Relaxed surfaces of Ni3Al4Tc7V7B14 (Amm2)

Miller indices refer to the conventional cell with roughly a = 3.0 Å, b = 3.0 Å, c = 76.9 Å. A slab's termination, or an adsorbate's site, needn't be the most stable one. Unless it was free, the lattice is the bulk crystal's, which may come from another functional.

A (001) slab (8 Al, 28 B, 6 Ni, 14 Tc and 14 V atoms), relaxed in PBEsol with the first 56 atoms held:
70
Lattice="2.9708 0 0 0 6.0317 0 0 0 52.9941" pbc="T T F"
B 0 1.508 11.869
B 0 4.524 11.869
Tc 1.485 0 12.649
Tc 1.485 3.016 12.649
V 0 1.508 14.347
V 0 4.524 14.347
B 1.485 0 14.978
B 1.485 3.016 14.978
B 0 0 15.983
B 0 3.016 15.983
Tc 1.485 1.508 16.728
Tc 1.485 4.524 16.728
V 0 0 18.457
V 0 3.016 18.457
B 1.485 1.508 19.066
B 1.485 4.524 19.066
B 0 1.508 20.082
B 0 4.524 20.082
Tc 1.485 0 20.832
Tc 1.485 3.016 20.832
V 0 1.508 22.554
V 0 4.524 22.554
B 1.485 0 23.17
B 1.485 3.016 23.17
B 0 0 24.18
B 0 3.016 24.18
Tc 1.485 1.508 24.933
Tc 1.485 4.524 24.933
V 0 0 26.653
V 0 3.016 26.653
B 1.485 1.508 27.271
B 1.485 4.524 27.271
B 0 1.508 28.283
B 0 4.524 28.283
Tc 1.485 0 29.029
Tc 1.485 3.016 29.029
V 0 1.508 30.757
V 0 4.524 30.757
B 1.485 0 31.364
B 1.485 3.016 31.364
B 0 0 32.373
B 0 3.016 32.373
Tc 1.485 1.508 33.137
Tc 1.485 4.524 33.137
V 0 0 34.84
V 0 3.016 34.84
B 1.485 1.508 35.469
B 1.485 4.524 35.469
B 0 1.508 36.475
B 0 4.524 36.475
Tc 1.485 0 37.208
Tc 1.485 3.016 37.208
Al 0 1.508 38.901
Al 0 4.524 38.901
Ni 1.485 0 40.215
Ni 1.485 3.016 40.215
Ni 0 0 7.667
Al 1.485 1.62 8.57
Al 1.485 4.412 8.57
V 0 0 10.249
V 0 3.016 10.277
B 1.485 1.496 10.877
B 1.485 4.536 10.877
Al 0 1.487 41.619
Al 0 4.544 41.619
Ni 1.485 3.016 42.875
Ni 1.485 0 43.014
Al 0 1.506 44.375
Al 0 4.526 44.375
Ni 1.485 3.016 45.474

A (001) slab (4 Al, 14 B, 3 Ni, 7 Tc and 7 V atoms), relaxed in PBEsol with the first 26 atoms held:
35
Lattice="2.9708 0 0 0 3.0159 0 0 0 51.301" pbc="T T F"
Al 0 1.508 12.698
Ni 1.485 0 14.093
Al 0 1.508 15.423
V 1.485 0 17.089
B 0 1.508 17.685
B 1.485 1.508 18.682
Tc 0 0 19.462
V 1.485 1.508 21.16
B 0 0 21.791
B 1.485 0 22.796
Tc 0 1.508 23.541
V 1.485 0 25.27
B 0 1.508 25.879
B 1.485 1.508 26.895
Tc 0 0 27.645
V 1.485 1.508 29.367
B 0 0 29.983
B 1.485 0 30.994
Tc 0 1.508 31.746
V 1.485 0 33.466
B 0 1.508 34.084
B 1.485 1.508 35.096
Tc 0 0 35.842
V 1.485 1.508 37.571
B 0 0 38.177
B 1.485 0 39.186
Al 0 1.508 7.29
Ni 1.485 0 8.51
Al 0 1.508 9.981
Ni 1.485 0 11.368
Tc 0 1.508 39.957
V 1.485 0 41.629
B 0 1.508 42.302
B 1.485 1.508 43.354
Tc 0 0 43.882

A (115) slab (20 Al, 70 B, 15 Ni, 35 Tc and 35 V atoms), relaxed in PBEsol with the first 63 atoms held:
175
Lattice="4.2333 0 0 0.9786 38.7966 0 0 0 24.9753" pbc="T T F"
Al 4.138 2.207 10.585
Tc 0.915 25.568 10.597
V 0.947 10.734 10.691
Ni 2.021 3.589 10.776
B 3.063 11.359 10.777
V 3.032 27.28 10.833
B 0.915 27.881 10.915
Al 4.138 4.906 10.957
B 4.106 20.62 10.984
Tc 1.989 21.365 11.087
V 2.021 6.556 11.184
B 4.138 7.147 11.266
V 4.106 23.07 11.321
B 1.989 23.681 11.405
B 0.947 16.415 11.473
Tc 3.063 17.158 11.576
B 3.032 32.943 11.612
Tc 0.915 33.67 11.712
V 0.947 18.864 11.81
B 3.063 19.474 11.894
Al 3.032 35.347 11.943
B 2.021 12.21 11.963
Tc 4.138 12.948 12.064
B 4.106 28.735 12.101
Ni 5.148 36.648 12.122
Tc 1.989 29.493 12.205
V 2.021 14.661 12.3
Al 3.032 38.028 12.312
B 3.095 7.991 12.45
B 4.138 15.265 12.383
V 4.106 31.18 12.438
Ni 4.17 0.583 12.498
B 1.989 31.803 12.524
Tc 0.979 8.763 12.556
B 0.947 24.54 12.592
Al 2.053 1.918 12.682
Tc 3.063 25.279 12.694
V 3.095 10.445 12.788
Ni 4.17 3.3 12.872
B 0.979 11.07 12.874
V 0.947 26.991 12.929
B 3.063 27.592 13.012
Al 2.053 4.618 13.054
B 2.021 20.331 13.081
Tc 4.138 21.077 13.183
V 4.17 6.268 13.281
B 2.053 6.859 13.362
V 2.021 22.781 13.418
B 4.138 23.392 13.502
B 3.095 16.127 13.57
Tc 0.979 16.87 13.672
B 0.947 32.655 13.709
Tc 3.063 33.381 13.809
V 3.095 18.576 13.907
B 0.979 19.186 13.991
Al 0.947 35.058 14.04
B 4.17 11.921 14.059
Tc 2.053 12.66 14.161
B 2.021 28.447 14.198
Ni 3.063 36.36 14.219
Tc 4.138 29.204 14.302
V 4.17 14.372 14.397
Al 5.18 37.739 14.409
B 0.891 17.159 7.268
B 3.017 33.613 7.475
Tc 2.973 17.806 7.582
V 0.874 19.404 7.716
B 2.995 20.081 7.692
Tc 5.077 34.299 7.689
Al 2.97 35.889 7.678
B 1.972 12.952 7.782
B 4.071 15.884 7.851
B 4.056 29.465 7.923
B 1.929 32.397 7.993
Tc 4.061 13.588 8.075
V 1.936 15.245 8.1
Ni 5.089 37.228 8.103
Al 2.976 38.59 8.147
Tc 1.923 30.1 8.214
V 4.028 31.763 8.232
B 3.039 8.735 8.295
B 0.919 11.665 8.342
B 0.894 25.241 8.394
Ni 4.113 1.112 8.481
Al 1.993 2.484 8.5
B 3.007 28.176 8.481
Tc 0.884 9.388 8.569
V 3.017 11.031 8.604
B 1.94 21.084 8.617
Tc 2.991 25.888 8.69
V 0.87 27.54 8.735
Ni 4.1 3.862 8.824
Al 1.978 5.195 8.805
B 1.996 7.487 8.977
B 4.078 23.948 9.005
V 4.076 6.862 9.09
Tc 4.052 21.588 9.053
V 1.936 23.343 9.228
B 3.031 16.705 9.37
Tc 0.882 17.469 9.524
B 0.905 33.235 9.489
V 3.009 19.115 9.724
Tc 2.999 33.94 9.689
B 0.929 19.793 9.806
B 4.107 12.503 9.863
Al 5.123 35.605 9.862
Tc 1.963 13.244 10.025
B 1.96 29.021 9.995
Ni 2.999 36.932 10.062
V 4.108 14.939 10.155
Tc 4.052 29.783 10.158
B 0.95 8.265 10.347
B 1.981 15.562 10.262
V 1.963 31.45 10.3
Al 5.117 38.301 10.266
B 4.086 32.111 10.4
Ni 2.019 0.863 10.467
Tc 3.032 9.056 10.513
B 3.049 24.811 10.48
Ni 2.092 0.293 14.53
B 2.025 14.999 14.492
V 2.031 30.867 14.491
B 1.012 7.732 14.559
B 4.108 31.544 14.63
Al 4.209 1.648 14.734
Tc 3.14 8.488 14.682
B 3.109 24.266 14.708
V 1.029 10.148 14.84
Tc 0.992 24.987 14.821
Ni 2.099 3.033 14.916
B 3.114 10.809 14.982
V 3.123 26.677 14.974
Al 4.211 4.368 15.124
B 0.969 27.317 15.118
B 4.168 20.016 15.172
Tc 2.088 20.808 15.243
V 2.096 6.002 15.348
B 4.198 6.59 15.475
V 4.199 22.45 15.488
B 2.05 23.122 15.606
Tc 3.154 16.535 15.697
Tc 0.989 32.995 15.85
B 1.025 15.886 15.965
V 1.039 18.268 15.985
B 3.103 32.37 16.071
Tc 4.23 12.344 16.181
Al 3.095 34.678 16.202
Ni 0.975 36.073 16.182
Tc 2.082 28.859 16.315
B 2.102 11.68 16.445
V 2.094 14.035 16.379
B 3.136 18.781 16.382
Ni 4.226 0.038 16.513
V 4.177 30.532 16.51
Al 3.087 37.446 16.491
B 4.204 14.64 16.586
B 4.186 28.18 16.586
Tc 1.079 8.181 16.682
B 2.038 31.16 16.7
Al 2.113 1.356 16.828
Tc 3.165 24.649 16.821
Ni 4.236 2.773 16.882
B 3.191 7.495 16.888
V 3.174 9.843 16.86
V 1.024 26.342 17.001
B 1.052 10.447 17.06
B 1.042 24.008 17.102
Tc 4.234 20.571 17.189
B 3.131 26.944 17.19
Al 2.123 4.059 17.262
B 2.09 19.863 17.305
V 4.272 5.714 17.412
B 2.095 6.347 17.525
V 2.102 22.149 17.5
B 4.206 22.795 17.708

A (113) slab (20 Al, 70 B, 15 Ni, 35 Tc and 35 V atoms), relaxed in PBEsol with the first 59 atoms held:
175
Lattice="4.2333 0 0 -1.1061 38.565 0 0 0 24.7276" pbc="T T F"
Al 3.095 37.385 10.486
Ni 2.085 0.18 10.598
Al -0.032 1.523 10.709
Ni 2.085 2.913 10.824
B 1.011 15.759 10.823
B -0.064 28.095 10.78
Tc 2.053 28.857 10.843
Al -0.032 4.239 10.934
Tc 3.127 16.506 10.885
V 1.011 18.223 11.027
V -0.064 30.554 10.984
B 2.053 31.181 11.035
V 2.085 5.899 11.071
B -0.032 6.493 11.12
B 3.127 18.836 11.078
B 2.085 11.586 11.541
B 1.011 23.932 11.498
Tc -0.032 12.329 11.602
Tc 3.127 24.676 11.56
V 2.085 14.052 11.744
V 1.011 26.398 11.702
B -0.032 14.66 11.794
B 3.127 27.003 11.752
B 2.085 19.756 12.215
B 1.011 32.096 12.173
Tc 3.127 32.827 12.233
B 3.159 7.4 12.257
Tc 1.042 8.177 12.321
Tc -0.032 20.506 12.277
V 2.085 22.221 12.419
Al 1.011 34.514 12.373
V 3.159 9.869 12.46
B 1.042 10.498 12.512
B -0.032 22.836 12.47
Ni 3.127 35.823 12.481
Al 1.011 37.211 12.595
Ni 0 0.006 12.708
Al 2.117 1.349 12.819
Ni 0 2.739 12.933
B 3.159 15.585 12.933
B 2.085 27.921 12.89
Al 2.117 4.065 13.043
Tc 1.042 16.332 12.994
Tc -0.032 28.682 12.953
V 3.159 18.048 13.136
V 2.085 30.38 13.093
B -0.032 31.007 13.145
V 0 5.724 13.18
B 2.117 6.319 13.229
B 1.042 18.662 13.187
B 0 11.412 13.65
B 3.159 23.758 13.608
Tc 2.117 12.155 13.711
Tc 1.042 24.502 13.669
V 3.159 26.224 13.811
V 0 13.878 13.853
B 2.117 14.485 13.904
B 1.042 26.829 13.861
B 3.159 31.922 14.282
B 2.03 12.099 7.305
B 0.952 24.425 7.263
Tc 3.035 25.09 7.537
B 3.059 27.369 7.523
Tc -0.122 12.764 7.581
V 2.013 14.364 7.628
B -0.099 15.043 7.567
V 0.937 26.697 7.589
B 0.973 10.85 7.939
B -0.101 23.179 7.913
B 2.02 20.243 8.008
B 0.97 32.505 8.023
B 3.101 7.917 8.062
Al 0.935 34.798 8.083
V 3.074 10.236 8.238
V 1.997 22.561 8.194
Tc 3.043 33.196 8.186
Tc 0.946 8.586 8.297
Tc -0.116 20.894 8.257
B 3.075 16.093 8.434
B 2.006 28.422 8.395
Ni 3.056 36.166 8.41
Al 0.945 37.537 8.374
Ni 4.168 0.329 8.644
Al 2.049 1.696 8.59
B -0.107 31.306 8.628
B 0.975 18.976 8.671
Al 2.037 4.413 8.77
B 2.058 6.711 8.814
Tc 0.954 16.622 8.844
Tc -0.113 28.955 8.806
Ni -0.075 3.083 8.857
V 3.066 18.384 8.929
V 1.989 30.718 8.884
V -0.096 6.089 8.962
B -0.066 11.763 9.425
B 3.092 24.095 9.383
Tc 2.018 12.535 9.54
Tc 0.944 24.866 9.493
V -0.087 14.186 9.649
V 3.074 26.524 9.609
B 2.066 14.869 9.692
B 0.993 27.2 9.652
B 3.11 32.248 10.047
B 1.012 7.557 10.139
B -0.06 19.911 10.099
Tc 2.024 20.676 10.216
Tc 0.971 32.977 10.198
Tc 3.092 8.357 10.261
V 1.009 10.036 10.307
V -0.064 22.374 10.266
B 2.043 23.004 10.336
Al 3.095 34.653 10.27
B 3.116 10.672 10.375
Ni 0.973 35.995 10.398
B 0.015 19.605 14.342
Tc 1.041 32.612 14.321
B 1.077 7.258 14.375
Tc 2.131 20.331 14.415
Tc 3.206 8.016 14.455
V 1.094 9.683 14.529
V 0.027 22.027 14.482
Al 3.166 34.285 14.472
B 3.173 10.348 14.624
B 2.102 22.677 14.58
Ni 1.054 35.609 14.552
Al 3.168 37.014 14.645
Ni 1.056 38.388 14.74
Al 0.044 1.188 14.871
Ni 2.165 2.587 14.986
B 1.074 15.387 15.036
B -0.003 27.72 14.997
Tc 2.145 28.521 15.024
Al 0.042 3.929 15.123
Tc 3.228 16.183 15.065
V 1.106 17.836 15.221
V 0.017 30.158 15.182
V 2.16 5.574 15.258
B 3.192 18.516 15.305
B 2.093 30.861 15.261
B 0.03 6.169 15.355
Tc 0.057 11.938 15.744
Tc 3.222 24.268 15.705
V 2.181 13.691 15.946
V 1.107 26.016 15.897
B 2.166 11.322 16.046
B 1.095 23.641 16.003
B 0.042 14.221 16.312
B 3.202 26.554 16.269
Tc 0.073 20.112 16.432
Tc 3.203 32.385 16.388
Tc 1.147 7.828 16.469
V 2.164 21.814 16.518
Ni 3.192 35.471 16.528
V 3.241 9.5 16.557
Al 1.079 34.081 16.641
B 3.258 7.148 16.711
B 1.122 10.113 16.726
B 2.182 19.482 16.745
B 0.042 22.43 16.675
B 1.091 31.799 16.681
Ni -1.043 38.223 16.705
Al 1.073 36.847 16.763
Al 2.183 1.003 16.974
Ni 0.073 2.421 16.957
Tc 1.142 16.051 17.019
Tc 0.058 28.392 16.975
B 2.149 27.683 17.131
B 3.234 15.354 17.176
V 3.242 17.647 17.248
V 2.154 29.973 17.208
Al 2.193 3.733 17.269
V 0.108 5.398 17.335
B 2.16 6.039 17.412
B 1.112 18.302 17.418
B 0.019 30.649 17.371

A (111) slab (20 Al, 70 B, 15 Ni, 35 Tc and 35 V atoms), relaxed in PBEsol with the first 59 atoms held:
175
Lattice="4.2333 0 0 1.0424 38.4486 0 0 0 24.7298" pbc="T T F"
B 4.233 11.447 10.567
Tc 2.117 12.192 10.587
V 4.233 13.92 10.635
B 2.117 14.529 10.652
B 4.233 19.641 10.792
Tc 2.117 20.394 10.813
V 4.233 22.113 10.86
B 2.117 22.73 10.877
B 4.233 27.83 11.018
Tc 2.117 28.594 11.039
V 4.233 30.297 11.086
B 2.117 30.926 11.103
B 1.074 7.306 11.511
Tc 3.191 8.085 11.533
V 1.074 9.782 11.579
B 3.191 10.413 11.597
B 1.074 15.515 11.737
Tc 3.191 16.265 11.758
V 1.074 17.986 11.805
B 3.191 18.602 11.822
B 1.074 23.713 11.963
Tc 3.191 24.459 11.984
V 1.074 26.187 12.031
B 3.191 26.793 12.048
B 1.074 31.902 12.188
Tc 3.191 32.635 12.209
Al 1.074 34.327 12.255
Ni 3.191 35.64 12.291
Al 1.074 37.032 12.33
Al 4.265 1.295 12.404
Ni 2.149 2.689 12.443
Ni 3.191 38.396 12.367
Al 4.265 4.019 12.479
V 2.149 5.684 12.525
B 4.265 6.28 12.542
B 2.149 11.388 12.682
Tc 4.265 12.134 12.703
V 2.149 13.862 12.75
B 4.265 14.471 12.767
B 2.149 19.583 12.908
Tc 4.265 20.335 12.929
V 2.149 22.055 12.976
B 4.265 22.672 12.993
B 2.149 27.772 13.133
Tc 4.265 28.536 13.154
V 2.149 30.239 13.201
B 4.265 30.868 13.219
B 3.223 7.248 13.627
Tc 1.106 8.027 13.648
V 3.223 9.724 13.695
B 1.106 10.355 13.712
B 3.223 15.457 13.853
Tc 1.106 16.207 13.874
V 3.223 17.928 13.921
B 1.106 18.544 13.938
B 3.223 23.655 14.079
Tc 1.106 24.401 14.099
V 3.223 26.128 14.147
B 1.106 26.735 14.163
B 1.005 7.602 7.275
B 3.118 10.56 7.351
Tc 3.078 8.296 7.493
V 1 9.885 7.452
B 1.001 15.767 7.496
B 3.119 18.727 7.584
Tc 3.091 16.446 7.729
V 0.996 18.057 7.682
B 1.003 23.95 7.722
B 3.121 26.908 7.806
V 0.997 26.243 7.91
Tc 3.093 24.628 7.951
B 1.033 32.08 8.023
Al 0.996 34.38 7.966
B 4.196 6.442 8.105
Tc 3.104 32.781 8.148
Al 5.239 37.135 8.137
Al 4.194 1.409 8.214
Al 4.185 4.135 8.208
B 2.058 11.657 8.164
B 4.191 14.55 8.24
Ni 3.117 35.771 8.235
Ni 2.08 0.047 8.346
V 2.047 5.837 8.285
Ni 2.072 2.802 8.383
B 2.06 19.833 8.389
Tc 4.168 12.213 8.549
V 2.051 13.976 8.533
B 4.192 22.731 8.463
B 2.066 28.013 8.616
B 4.187 30.916 8.691
Tc 4.171 20.391 8.769
V 2.052 22.161 8.759
Tc 4.179 28.577 8.997
V 2.051 30.339 8.981
B 3.159 7.353 9.391
Tc 1.003 8.177 9.459
V 3.134 9.815 9.478
B 1.055 10.509 9.48
B 3.16 15.552 9.625
Tc 1.007 16.344 9.687
V 3.134 18.002 9.709
B 1.055 18.689 9.711
B 3.161 23.745 9.849
Tc 1.009 24.533 9.91
V 3.136 26.194 9.936
B 1.056 26.873 9.939
B 3.173 31.934 10.057
Tc 1.033 32.67 10.168
Al 3.155 34.342 10.153
Ni 1.031 35.686 10.211
Ni 4.222 0.002 10.32
Al 2.11 1.364 10.338
Al 3.15 37.074 10.27
Ni 4.228 2.76 10.372
Al 2.118 4.102 10.368
V 4.246 5.765 10.395
B 2.114 6.336 10.406
B 3.227 31.846 14.326
Tc 1.107 32.536 14.309
Al 3.231 34.214 14.368
Ni 1.12 35.54 14.373
Al 3.235 36.948 14.392
Ni 1.124 38.327 14.411
Al 2.196 1.246 14.468
Ni 0.085 2.649 14.504
Al 2.192 3.994 14.568
V 4.308 5.634 14.606
B 2.168 6.24 14.666
B 4.293 11.312 14.794
Tc 2.213 12.107 14.773
V 4.322 13.761 14.845
B 2.167 14.447 14.879
B 4.295 19.501 15.02
Tc 2.214 20.296 15.001
V 4.322 21.954 15.069
B 2.167 22.639 15.105
B 4.294 27.691 15.247
Tc 2.209 28.491 15.231
V 4.315 30.132 15.302
B 2.157 30.838 15.344
Tc 3.286 7.947 15.688
V 1.169 9.678 15.79
Tc 3.284 16.094 15.915
B 1.166 7.313 15.961
V 1.171 17.862 16.021
B 3.268 10.233 16.136
Tc 3.285 24.285 16.142
V 1.172 26.044 16.242
B 1.162 15.518 16.264
B 3.265 18.416 16.346
Tc 3.268 32.422 16.391
Ni 3.256 35.51 16.356
Ni 3.252 38.268 16.384
Ni 2.217 2.594 16.485
B 1.163 23.702 16.486
Al 1.143 34.131 16.545
Al 1.135 36.898 16.513
Al 0.095 1.178 16.577
B 3.266 26.599 16.577
Al 4.335 3.922 16.721
V 2.249 5.594 16.688
B 4.312 6.234 16.728
Tc 4.358 12.1 16.737
B 1.155 31.856 16.716
B 2.218 11.411 16.93
V 2.227 13.706 16.87
B 4.336 14.371 17.007
Tc 4.363 20.287 16.961
V 2.225 21.892 17.096
B 2.22 19.594 17.154
B 4.335 22.557 17.231
Tc 4.357 28.47 17.187
V 2.218 30.059 17.337
B 2.214 27.771 17.382
B 4.317 30.743 17.463
